Relaxed structures from a DFT study of these cases:
- MoCl5 adsorbed on a full inhibitor layer of p-toluidine (bound by toluidine → C7H8N* + ½ H2; 2.0 per nm²) on bare W(110)
- the reaction MoCl5 → MoCl4* + Cl* at a full inhibitor layer of p-toluidine (bound by toluidine → C7H8N* + ½ H2; 2.0 per nm²) on bare W(110)
- MoCl5 adsorbed on a full inhibitor layer of p-toluidine (bound by toluidine → C7H8N* + ½ H2; 2.0 per nm²), less one molecule per cell, on bare W(110)
- the reaction MoCl5 → MoCl4* + Cl* at a full inhibitor layer of p-toluidine (bound by toluidine → C7H8N* + ½ H2; 2.0 per nm²), less one molecule per cell, on bare W(110)

They can include metastable forms and reference structures, such as a clean host or a free molecule. Learned potentials proposed many of the starting structures, and made any amorphous part.

A slab (C21Cl5H24MoN3W84, net moment 2.3 μB), relaxed in r2SCAN+rVV10 with the first 42 atoms held:
138
Lattice="12.9382 0 0 -5.9863 11.47 0 0 0 27.5" pbc="T T F"
W 3.862 0.273 6
W 11.586 0.819 6
W 6.373 1.365 6
W 1.159 1.912 6
W 8.883 2.458 6
W 3.669 3.004 6
W -1.545 3.55 6
W 6.179 4.096 6
W 0.965 4.643 6
W 8.69 5.189 6
W 3.476 5.735 6
W -1.738 6.281 6
W 5.986 6.827 6
W 0.772 7.374 6
W 8.497 7.92 6
W 3.283 8.466 6
W -1.931 9.012 6
W 5.793 9.558 6
W 0.579 10.104 6
W -4.635 10.651 6
W 3.09 11.197 6
W 0 0 8.235
W 7.724 0.546 8.235
W 2.51 1.092 8.235
W 10.235 1.639 8.235
W 5.021 2.185 8.235
W -0.193 2.731 8.235
W 7.531 3.277 8.235
W 2.317 3.823 8.235
W 10.042 4.37 8.235
W 4.828 4.916 8.235
W -0.386 5.462 8.235
W 7.338 6.008 8.235
W 2.124 6.554 8.235
W -3.09 7.101 8.235
W 4.635 7.647 8.235
W -0.579 8.193 8.235
W 7.145 8.739 8.235
W 1.931 9.285 8.235
W -3.283 9.832 8.235
W 4.441 10.378 8.235
W -0.772 10.924 8.235
W 8.506 7.915 10.446
W 3.868 0.283 10.454
W 11.58 0.82 10.505
W 6.38 1.369 10.476
W 1.161 1.899 10.481
W 8.889 2.453 10.501
W 3.665 3.007 10.455
W -1.528 3.56 10.48
W 6.163 4.075 10.464
W 0.958 4.621 10.478
W 8.668 5.169 10.463
W 3.465 5.733 10.485
W -1.762 6.27 10.464
W 5.996 6.83 10.46
W 0.763 7.346 10.479
W 3.277 8.484 10.47
W -1.921 9.013 10.471
W 5.793 9.57 10.476
W 0.604 10.108 10.47
W -4.641 10.631 10.467
W 3.097 11.203 10.464
W 2.527 1.026 12.573
W 4.778 4.91 12.629
W 7.279 6.002 12.581
W -3.115 7.076 12.598
W -0.618 8.195 12.639
W 1.917 9.265 12.598
W -3.252 9.772 12.636
W 0.046 0.007 12.743
W 7.747 0.548 12.725
W 10.229 1.663 12.664
W 5.002 2.202 12.708
W -0.194 2.68 12.746
W 7.495 3.297 12.727
W 2.331 3.753 12.678
W 9.992 4.389 12.696
W -0.381 5.557 12.728
W 2.104 6.543 12.671
W 4.609 7.64 12.678
W 7.195 8.735 12.681
W 4.444 10.386 12.728
W -0.766 10.916 12.697
C 4.061 6.39 14.459
C -1.48 9.776 14.508
C 9.751 5.517 14.613
C 6.267 7.596 14.591
C 4.534 0.813 14.735
C 0.748 3.906 14.713
C -1.863 4.905 14.723
C 6.674 1.993 14.783
C -1.693 3.438 14.768
C 0.579 5.346 14.82
H 4.579 5.44 14.763
H -3.12 6.623 14.779
C 4.819 7.605 14.812
C 4.125 8.879 14.785
H -2.545 9.766 14.841
C 6.267 10.034 14.765
C -0.759 11.011 14.843
C 0.691 11.012 14.796
C 7.434 0.764 14.925
C 5.234 2.064 14.913
C -0.314 2.959 14.931
N 2.108 3.515 14.883
C -0.754 5.808 14.935
H 3.061 6.398 14.909
H 6.751 6.66 14.905
C 7.014 8.806 14.864
H -0.971 8.863 14.875
C 4.825 10.133 14.908
H 3.475 0.778 15.023
N 7.393 3.21 14.965
N 6.978 11.247 14.971
H 3.098 8.841 15.136
H 1.166 10.085 15.117
H 2.186 2.542 15.158
H 8.945 5.151 15.242
H 10.51 2.864 15.336
H 1.341 5.914 15.347
H 8.279 3.061 15.435
H -0.951 6.757 15.412
H -5.054 11.101 15.4
H 12.42 0.451 15.496
H 4.808 2.84 15.543
H 6.862 3.924 15.472
H 7.884 8.756 15.507
H 8.311 0.768 15.565
H 2.625 4.075 15.587
H 4.441 10.859 15.62
H -0.133 2.181 15.664
Cl 6.729 5.644 17.124
Cl 3.735 4.337 17.352
Cl 2.528 7.433 17.351
Mo 4.653 6.574 17.844
Cl 5.605 8.731 17.978
Cl 4.621 6.184 20.049

A slab (C21Cl5H24MoN3W84, net moment 2.3 μB), relaxed in r2SCAN+rVV10 with the first 42 atoms held:
138
Lattice="12.9382 0 0 -5.9863 11.47 0 0 0 27.5" pbc="T T F"
W 3.862 0.273 6
W 11.586 0.819 6
W 6.373 1.365 6
W 1.159 1.912 6
W 8.883 2.458 6
W 3.669 3.004 6
W -1.545 3.55 6
W 6.179 4.096 6
W 0.965 4.643 6
W 8.69 5.189 6
W 3.476 5.735 6
W -1.738 6.281 6
W 5.986 6.827 6
W 0.772 7.374 6
W 8.497 7.92 6
W 3.283 8.466 6
W -1.931 9.012 6
W 5.793 9.558 6
W 0.579 10.104 6
W -4.635 10.651 6
W 3.09 11.197 6
W 0 0 8.235
W 7.724 0.546 8.235
W 2.51 1.092 8.235
W 10.235 1.639 8.235
W 5.021 2.185 8.235
W -0.193 2.731 8.235
W 7.531 3.277 8.235
W 2.317 3.823 8.235
W 10.042 4.37 8.235
W 4.828 4.916 8.235
W -0.386 5.462 8.235
W 7.338 6.008 8.235
W 2.124 6.554 8.235
W -3.09 7.101 8.235
W 4.635 7.647 8.235
W -0.579 8.193 8.235
W 7.145 8.739 8.235
W 1.931 9.285 8.235
W -3.283 9.832 8.235
W 4.441 10.378 8.235
W -0.772 10.924 8.235
W 8.507 7.915 10.448
W 3.868 0.282 10.455
W 11.578 0.815 10.497
W 6.379 1.369 10.476
W 1.16 1.897 10.479
W 8.89 2.456 10.508
W 3.662 3.006 10.456
W -1.533 3.56 10.481
W 6.162 4.074 10.465
W 0.96 4.626 10.474
W 8.666 5.173 10.461
W 3.466 5.734 10.482
W -1.762 6.267 10.472
W 5.997 6.829 10.459
W 0.759 7.348 10.478
W 3.277 8.486 10.468
W -1.921 9.013 10.473
W 5.795 9.568 10.475
W 0.603 10.109 10.471
W -4.639 10.629 10.469
W 3.097 11.204 10.464
W 2.529 1.027 12.574
W 4.771 4.907 12.628
W 7.282 5.995 12.58
W -3.116 7.076 12.599
W -0.613 8.19 12.639
W 1.922 9.265 12.599
W -3.252 9.773 12.638
W 0.043 0.005 12.737
W 7.745 0.55 12.728
W 10.216 1.665 12.673
W 4.998 2.203 12.712
W -0.203 2.684 12.698
W 7.489 3.293 12.73
W 2.316 3.76 12.678
W 10.01 4.376 12.718
W -0.36 5.545 12.74
W 2.119 6.54 12.659
W 4.618 7.642 12.673
W 7.192 8.735 12.689
W 4.442 10.392 12.722
W -0.767 10.915 12.696
C 4.019 6.407 14.441
C -1.484 9.781 14.507
C 9.651 5.585 14.602
C 6.231 7.604 14.614
C 4.528 0.819 14.737
C 0.607 3.904 14.716
C 6.671 1.997 14.787
C 11.083 3.477 14.79
C -1.986 4.942 14.76
H 4.518 5.453 14.763
H -3.198 6.691 14.763
C 4.781 7.619 14.809
C 4.095 8.899 14.763
H -2.55 9.769 14.838
C 6.248 10.043 14.761
C -0.765 11.016 14.843
C 0.685 11.015 14.805
C 7.43 0.766 14.928
C 5.232 2.068 14.918
C -0.471 2.956 14.886
N 1.969 3.489 14.868
C 0.455 5.329 14.906
H 3 6.427 14.863
H 6.707 6.667 14.928
C 6.987 8.81 14.872
H -0.974 8.869 14.875
C 4.805 10.148 14.901
H 3.471 0.788 15.028
N 7.391 3.212 14.965
C -0.856 5.825 14.967
N 6.968 11.252 14.965
H 2.024 2.511 15.131
H 3.067 8.868 15.113
H 1.157 10.088 15.129
H 8.813 5.239 15.201
H 10.37 2.931 15.413
H 8.278 3.065 15.434
H 1.243 5.877 15.413
H -1.039 6.788 15.42
H -5.068 11.098 15.398
H 12.414 0.463 15.486
H 4.8 2.848 15.539
H 6.858 3.925 15.472
H 7.855 8.761 15.518
H 8.306 0.77 15.57
H -0.299 2.185 15.633
H 2.489 4.03 15.587
H 4.422 10.874 15.612
Cl 6.592 5.586 17.12
Cl 3.558 4.358 17.33
Cl 2.426 7.488 17.298
Mo 4.53 6.578 17.809
Cl 5.535 8.709 17.956
Cl 4.469 6.196 20.014

A slab (C21Cl5H24MoN3W84, net moment 1 μB), relaxed in r2SCAN+rVV10 with the first 42 atoms held:
138
Lattice="12.9382 0 0 -5.9863 11.47 0 0 0 27.5" pbc="T T F"
W 3.862 0.273 6
W 11.586 0.819 6
W 6.373 1.365 6
W 1.159 1.912 6
W 8.883 2.458 6
W 3.669 3.004 6
W -1.545 3.55 6
W 6.179 4.096 6
W 0.965 4.643 6
W 8.69 5.189 6
W 3.476 5.735 6
W -1.738 6.281 6
W 5.986 6.827 6
W 0.772 7.374 6
W 8.497 7.92 6
W 3.283 8.466 6
W -1.931 9.012 6
W 5.793 9.558 6
W 0.579 10.104 6
W -4.635 10.651 6
W 3.09 11.197 6
W 0 0 8.235
W 7.724 0.546 8.235
W 2.51 1.092 8.235
W 10.235 1.639 8.235
W 5.021 2.185 8.235
W -0.193 2.731 8.235
W 7.531 3.277 8.235
W 2.317 3.823 8.235
W 10.042 4.37 8.235
W 4.828 4.916 8.235
W -0.386 5.462 8.235
W 7.338 6.008 8.235
W 2.124 6.554 8.235
W -3.09 7.101 8.235
W 4.635 7.647 8.235
W -0.579 8.193 8.235
W 7.145 8.739 8.235
W 1.931 9.285 8.235
W -3.283 9.832 8.235
W 4.441 10.378 8.235
W -0.772 10.924 8.235
W 8.666 5.181 10.414
W 5.982 6.834 10.435
W 8.538 7.931 10.404
W 3.869 0.291 10.474
W 11.566 0.825 10.498
W 6.363 1.372 10.491
W 1.147 1.88 10.483
W 8.867 2.452 10.499
W 3.658 3.021 10.475
W -1.54 3.534 10.482
W 6.149 4.069 10.463
W 0.964 4.631 10.49
W 3.499 5.749 10.465
W -1.726 6.282 10.462
W 0.763 7.366 10.477
W 3.275 8.492 10.484
W -1.903 9.039 10.472
W 5.792 9.577 10.464
W 0.6 10.105 10.524
W -4.64 10.639 10.484
W 3.084 11.218 10.511
W 7.342 5.986 12.477
W -3.018 7.112 12.532
W 2.494 1.118 12.579
W 2.28 3.805 12.595
W 9.998 4.406 12.647
W 4.833 5.031 12.64
W 7.307 8.613 12.564
W 10.258 1.724 12.689
W 7.458 3.329 12.669
W -0.408 5.47 12.725
W 2.133 6.603 12.684
W 4.71 7.677 12.717
W 1.923 9.21 12.654
W -3.228 9.817 12.662
W 4.58 10.351 12.708
W -0.824 10.965 12.712
W 7.63 0.637 12.816
W 4.91 2.322 12.804
W -0.141 2.647 12.755
W -0.573 8.192 12.8
W -5.927 11.439 12.823
Cl 2.795 10.625 14.439
C 9.885 5.743 14.516
C 8.068 9.253 14.533
C 10.413 3.386 14.641
C -1.976 4.757 14.573
Cl 2.886 5.095 14.633
C 5.168 9.1 14.639
C -2.319 10.947 14.571
C 4.674 0.548 14.706
C 11.334 2.22 14.723
C 5.215 6.695 14.724
H -2.7 6.775 14.71
C 6 7.915 14.674
C 7.417 7.957 14.709
C 5.849 10.43 14.669
C 6.076 0.18 14.815
C 6.44 2.591 14.786
C 0.237 3.796 14.795
H -3.303 11.406 14.751
C 7.044 1.27 14.916
N 7.368 3.654 14.861
C -0.558 5.058 14.869
H -3.846 9.231 14.911
C 7.311 10.482 14.907
C 4.159 1.868 14.955
C 5.081 2.925 15.046
H 5.79 5.801 14.975
Mo 1.002 6.824 15.001
H 9.019 5.523 15.141
H 7.942 7.108 15.128
H 10.88 1.343 15.187
H 6.979 4.504 15.249
H 3.144 1.984 15.316
C -0.344 2.599 15.309
H 1.2 3.923 15.254
Cl -0.833 8.284 15.324
H 4.297 9.005 15.281
H -2.147 10.158 15.304
H 0.323 10.722 15.33
H 9.656 3.315 15.428
H 8.214 3.395 15.36
H 4.357 6.799 15.382
H 5.345 11.104 15.357
H 4.822 3.873 15.496
H 7.79 1.182 15.706
H -0.488 5.516 15.878
N 0.241 2 16.335
Cl 2.331 8.297 16.334
N -5.341 10.88 16.292
H 0.21 0.959 16.484
H -4.338 10.882 16.458
H 1.034 2.494 16.724
H 7.206 10.176 16.917
Cl 1.143 5.601 17.304

A slab (C14Cl5H16MoN2W84, net moment 0.7 μB), relaxed in r2SCAN+rVV10 with the first 42 atoms held:
122
Lattice="12.9382 0 0 -5.9863 11.47 0 0 0 25" pbc="T T F"
W 3.862 0.273 6
W 11.586 0.819 6
W 6.373 1.365 6
W 1.159 1.912 6
W 8.883 2.458 6
W 3.669 3.004 6
W -1.545 3.55 6
W 6.179 4.096 6
W 0.965 4.643 6
W 8.69 5.189 6
W 3.476 5.735 6
W -1.738 6.281 6
W 5.986 6.827 6
W 0.772 7.374 6
W 8.497 7.92 6
W 3.283 8.466 6
W -1.931 9.012 6
W 5.793 9.558 6
W 0.579 10.104 6
W -4.635 10.651 6
W 3.09 11.197 6
W 0 0 8.235
W 7.724 0.546 8.235
W 2.51 1.092 8.235
W 10.235 1.639 8.235
W 5.021 2.185 8.235
W -0.193 2.731 8.235
W 7.531 3.277 8.235
W 2.317 3.823 8.235
W 10.042 4.37 8.235
W 4.828 4.916 8.235
W -0.386 5.462 8.235
W 7.338 6.008 8.235
W 2.124 6.554 8.235
W -3.09 7.101 8.235
W 4.635 7.647 8.235
W -0.579 8.193 8.235
W 7.145 8.739 8.235
W 1.931 9.285 8.235
W -3.283 9.832 8.235
W 4.441 10.378 8.235
W -0.772 10.924 8.235
W 3.866 0.281 10.465
W 11.584 0.82 10.511
W 6.38 1.371 10.483
W 1.162 1.879 10.464
W 8.884 2.456 10.51
W 3.661 3.006 10.453
W -1.551 3.539 10.467
W 6.152 4.078 10.465
W 0.964 4.622 10.46
W 8.659 5.177 10.463
W 3.466 5.739 10.484
W -1.755 6.27 10.46
W 5.991 6.834 10.465
W 0.767 7.365 10.461
W 8.502 7.914 10.452
W 3.281 8.491 10.47
W -1.923 9.005 10.484
W 5.795 9.568 10.483
W 0.603 10.114 10.47
W -4.638 10.618 10.465
W 3.105 11.222 10.482
W 2.529 1.034 12.566
W 2.3 3.805 12.628
W 4.755 4.903 12.643
W -0.385 5.464 12.627
W 7.278 5.996 12.564
W 2.111 6.53 12.631
W -3.099 7.077 12.628
W -0.594 8.17 12.631
W 1.922 9.27 12.592
W -3.26 9.76 12.643
W 7.735 0.55 12.728
W 4.993 2.206 12.71
W -0.155 2.713 12.679
W 7.502 3.304 12.714
W 10.008 4.394 12.675
W 4.603 7.636 12.704
W 7.176 8.723 12.71
W 4.439 10.389 12.728
W -0.768 10.89 12.704
W -5.948 11.456 12.714
W 10.274 1.704 12.792
C 4.01 6.429 14.53
C -1.564 9.809 14.53
C 4.483 0.862 14.726
C 6.219 7.649 14.727
C 6.667 1.994 14.776
Mo -1.284 3.994 14.848
H 4.526 5.483 14.825
C 4.078 8.913 14.813
H -2.643 9.829 14.824
C 6.214 10.108 14.776
C 0.606 11.017 14.814
C 7.389 0.741 14.919
C 5.229 2.09 14.912
Cl 1.054 2.992 14.921
N 7.432 3.189 14.939
Cl 9.685 5.614 14.91
H 2.985 6.414 14.936
C 4.767 7.645 14.85
H -1.105 8.894 14.938
C 6.964 8.877 14.912
C 4.77 10.171 14.919
C -0.837 11.043 14.85
N 6.922 11.338 14.939
H 3.431 0.878 15.03
Cl -0.008 6.098 14.993
H 6.719 6.723 15.031
H 3.032 8.885 15.115
H 1.064 10.076 15.116
Cl 10.406 1.916 15.306
H 12.351 0.595 15.387
H 8.332 3.029 15.39
H 6.921 3.938 15.389
H -5.117 11.229 15.39
H 4.795 2.889 15.501
H 7.873 8.861 15.501
H 8.265 0.726 15.555
H 4.352 10.941 15.555
Cl -1.239 4.102 17.272

A slab (C14Cl5H16MoN2W84, net moment 0.8 μB), relaxed in r2SCAN+rVV10 with the first 42 atoms held:
122
Lattice="12.9382 0 0 -5.9863 11.47 0 0 0 25" pbc="T T F"
W 3.862 0.273 6
W 11.586 0.819 6
W 6.373 1.365 6
W 1.159 1.912 6
W 8.883 2.458 6
W 3.669 3.004 6
W -1.545 3.55 6
W 6.179 4.096 6
W 0.965 4.643 6
W 8.69 5.189 6
W 3.476 5.735 6
W -1.738 6.281 6
W 5.986 6.827 6
W 0.772 7.374 6
W 8.497 7.92 6
W 3.283 8.466 6
W -1.931 9.012 6
W 5.793 9.558 6
W 0.579 10.104 6
W -4.635 10.651 6
W 3.09 11.197 6
W 0 0 8.235
W 7.724 0.546 8.235
W 2.51 1.092 8.235
W 10.235 1.639 8.235
W 5.021 2.185 8.235
W -0.193 2.731 8.235
W 7.531 3.277 8.235
W 2.317 3.823 8.235
W 10.042 4.37 8.235
W 4.828 4.916 8.235
W -0.386 5.462 8.235
W 7.338 6.008 8.235
W 2.124 6.554 8.235
W -3.09 7.101 8.235
W 4.635 7.647 8.235
W -0.579 8.193 8.235
W 7.145 8.739 8.235
W 1.931 9.285 8.235
W -3.283 9.832 8.235
W 4.441 10.378 8.235
W -0.772 10.924 8.235
W 3.667 3.005 10.441
W 0.992 4.626 10.412
W 3.861 0.273 10.487
W 11.57 0.806 10.486
W 6.373 1.356 10.489
W 1.15 1.885 10.473
W 8.866 2.442 10.498
W -1.556 3.533 10.462
W 6.161 4.086 10.464
W 8.682 5.193 10.485
W 3.483 5.75 10.46
W -1.747 6.277 10.479
W 6.003 6.843 10.462
W 0.764 7.367 10.457
W 8.513 7.917 10.472
W 3.282 8.495 10.465
W -1.93 8.992 10.517
W 5.8 9.57 10.477
W 0.583 10.101 10.492
W -4.641 10.626 10.476
W 3.085 11.212 10.468
W -0.342 5.403 12.547
W 2.526 1.087 12.598
W -0.159 2.684 12.605
W 2.29 3.838 12.591
W 4.761 4.93 12.624
W 7.302 6.011 12.586
W 2.14 6.533 12.586
W 1.938 9.272 12.581
W 0.021 0.017 12.716
W 10.216 1.664 12.673
W 4.957 2.247 12.697
W 7.485 3.327 12.688
W 10.055 4.373 12.674
W 4.632 7.657 12.694
W 7.158 8.752 12.715
W -3.275 9.787 12.663
W 4.41 10.424 12.728
W -0.78 10.841 12.73
W 7.686 0.558 12.761
W -3.119 7.067 12.786
W -0.515 8.046 12.783
C 3.906 6.525 14.514
C 4.293 1.165 14.699
C -1.928 10.156 14.652
C 6.541 2.149 14.79
Cl 0.682 3.747 14.772
C 4.648 7.749 14.845
C 6.099 7.749 14.763
C 3.959 9.027 14.774
C 6.109 10.206 14.787
H -3.007 10.387 14.818
C 7.223 0.868 14.94
C 5.119 2.326 14.916
Cl 10.384 3.174 14.933
N 7.345 3.312 14.917
Mo -1.425 5.564 14.872
H 4.396 5.589 14.859
H 2.851 6.526 14.857
C 6.863 8.971 14.91
C 4.672 10.274 14.932
C 0.348 11.188 14.909
C -1.085 11.318 14.861
H 3.248 1.244 15.035
N 6.843 11.42 14.958
H 6.595 6.826 15.071
H 2.908 9.007 15.074
H -1.644 9.255 15.175
H 12.282 0.71 15.349
H 6.85 4.104 15.307
Cl -3.352 6.962 15.26
Cl -0.078 7.588 15.26
H 0.735 10.243 15.273
H 4.722 3.197 15.419
H 8.241 3.164 15.383
H 7.747 8.956 15.54
H 4.235 11.069 15.526
H -5.229 11.297 15.468
H 8.059 0.843 15.637
Cl -1.152 5.105 17.219

A slab (C14Cl5H16MoN2W84), relaxed in r2SCAN+rVV10 with the first 42 atoms held:
122
Lattice="12.9382 0 0 -5.9863 11.47 0 0 0 25" pbc="T T F"
W 3.862 0.273 6
W 11.586 0.819 6
W 6.373 1.365 6
W 1.159 1.912 6
W 8.883 2.458 6
W 3.669 3.004 6
W -1.545 3.55 6
W 6.179 4.096 6
W 0.965 4.643 6
W 8.69 5.189 6
W 3.476 5.735 6
W -1.738 6.281 6
W 5.986 6.827 6
W 0.772 7.374 6
W 8.497 7.92 6
W 3.283 8.466 6
W -1.931 9.012 6
W 5.793 9.558 6
W 0.579 10.104 6
W -4.635 10.651 6
W 3.09 11.197 6
W 0 0 8.235
W 7.724 0.546 8.235
W 2.51 1.092 8.235
W 10.235 1.639 8.235
W 5.021 2.185 8.235
W -0.193 2.731 8.235
W 7.531 3.277 8.235
W 2.317 3.823 8.235
W 10.042 4.37 8.235
W 4.828 4.916 8.235
W -0.386 5.462 8.235
W 7.338 6.008 8.235
W 2.124 6.554 8.235
W -3.09 7.101 8.235
W 4.635 7.647 8.235
W -0.579 8.193 8.235
W 7.145 8.739 8.235
W 1.931 9.285 8.235
W -3.283 9.832 8.235
W 4.441 10.378 8.235
W -0.772 10.924 8.235
W 3.866 0.278 10.462
W 11.581 0.81 10.49
W 6.376 1.369 10.481
W 1.166 1.883 10.47
W 8.878 2.45 10.492
W 3.659 3 10.462
W -1.546 3.544 10.484
W 6.16 4.087 10.475
W 0.964 4.63 10.459
W 8.658 5.185 10.462
W 3.47 5.739 10.472
W -1.747 6.273 10.462
W 5.987 6.832 10.461
W 0.762 7.357 10.467
W 8.499 7.908 10.465
W 3.274 8.487 10.465
W -1.924 9.009 10.474
W 5.794 9.559 10.478
W 0.601 10.108 10.466
W -4.633 10.628 10.469
W 3.097 11.212 10.468
W 2.481 1.067 12.614
W 2.329 3.817 12.629
W 4.793 4.891 12.632
W 7.333 5.971 12.622
W 2.116 6.507 12.625
W -3.106 7.114 12.642
W -0.618 8.169 12.625
W 1.918 9.263 12.598
W -3.289 9.792 12.632
W 7.734 0.538 12.714
W 5.016 2.19 12.714
W -0.181 2.726 12.669
W 7.524 3.281 12.725
W 10.036 4.376 12.662
W -0.385 5.441 12.708
W 4.6 7.619 12.687
W 7.139 8.738 12.71
W 4.423 10.381 12.709
W -0.779 10.892 12.69
W 6.957 11.449 12.708
W 10.276 1.673 12.758
C 3.891 6.451 14.487
C -1.504 9.742 14.495
Cl 1.835 2.573 14.731
Mo -1.561 3.795 14.685
Cl 8.865 6.266 14.747
C 3.952 8.946 14.739
C 4.552 0.774 14.775
C 6.705 1.943 14.787
H 4.386 5.512 14.829
H 2.837 6.439 14.841
C 4.624 7.675 14.835
C 6.065 7.669 14.781
H -2.569 9.744 14.829
C 6.123 10.11 14.765
C -0.764 10.964 14.839
C 0.676 10.953 14.762
C 7.431 0.692 14.906
C 5.268 2.021 14.925
N 7.455 3.148 14.947
H -1.028 8.804 14.854
C 6.852 8.872 14.918
C 4.677 10.181 14.893
N 6.857 11.327 14.922
H 2.904 8.937 15.041
H 3.513 0.765 15.083
Cl -0.169 5.733 15.144
H 6.528 6.74 15.087
H 1.146 10.018 15.065
Cl 10.357 1.729 15.242
H 12.305 0.602 15.362
H 8.354 3.028 15.414
H 6.927 3.899 15.374
H -5.18 11.2 15.366
H 8.306 0.668 15.539
H 4.823 2.81 15.521
H 7.753 8.841 15.52
H 4.249 10.936 15.534
Cl 10.62 4.24 16.958
